Relaxed structures: Fm-3m CaS(100) on P4/nmm Bi2OS2(001)

1 cell of CaS(100) on 1 of Bi2OS2(001), with [01-1] along [100]; the film is strained by −1.7% and −1.7% in the plane and +0.8% along its normal. The learned potential PET-MAD placed the film on the substrate, for up to three pairs of terminations. DFT then relaxed up to 6 Å on each side of the interface, with the rest of the substrate held and the rest of the film rigid, and the same atoms of each slab alone.

The interface (8 Bi, 7 Ca, 4 O and 15 S atoms), relaxed in r2SCAN+rVV10:
34
Lattice="3.9508 0 0 0 3.9508 0 0 0 60.48" pbc="T T F"
S 0.004 1.98 7.79
Bi 1.967 0.002 8.133
S 1.976 0.002 10.618
Bi 0 1.975 11.953
O 0 0 13.208
O 1.975 1.975 13.208
Bi 1.975 0 14.463
S 0 1.975 15.814
Bi 0 1.975 18.318
S 1.975 0 18.679
S 0 1.975 21.657
Bi 1.975 0 22.018
S 1.975 0 24.522
Bi 0 1.975 25.873
O 0 0 27.128
O 1.975 1.975 27.128
Bi 1.975 0 28.383
S 3.95 1.973 29.74
Bi 3.949 1.967 32.257
S 1.973 3.939 32.604
S 3.947 1.96 35.485
Ca 1.972 3.936 35.525
Ca 3.947 1.959 38.359
S 1.972 3.935 38.359
S 3.947 1.959 41.211
Ca 1.972 3.935 41.211
Ca 3.947 1.959 44.076
S 1.972 3.935 44.076
S 3.947 1.959 46.941
Ca 1.972 3.935 46.941
Ca 0.001 1.96 49.812
S 1.975 3.935 49.781
Ca 1.975 3.933 52.593
S 3.95 1.958 52.677

The strained slab of Fm-3m CaS(100) alone (7 Ca and 7 S atoms), relaxed in r2SCAN+rVV10:
14
Lattice="3.9508 0 0 0 3.9508 0 0 0 30.24" pbc="T T F"
S 3.948 1.957 6.518
Ca 1.973 3.932 6.613
Ca 3.947 1.958 9.387
S 1.972 3.933 9.409
S 3.947 1.959 12.253
Ca 1.972 3.934 12.253
Ca 3.947 1.959 15.118
S 1.972 3.934 15.118
S 3.947 1.959 17.983
Ca 1.972 3.934 17.983
S 1.975 3.935 20.823
Ca 0.001 1.96 20.854
Ca 1.975 3.933 23.635
S 3.95 1.958 23.719
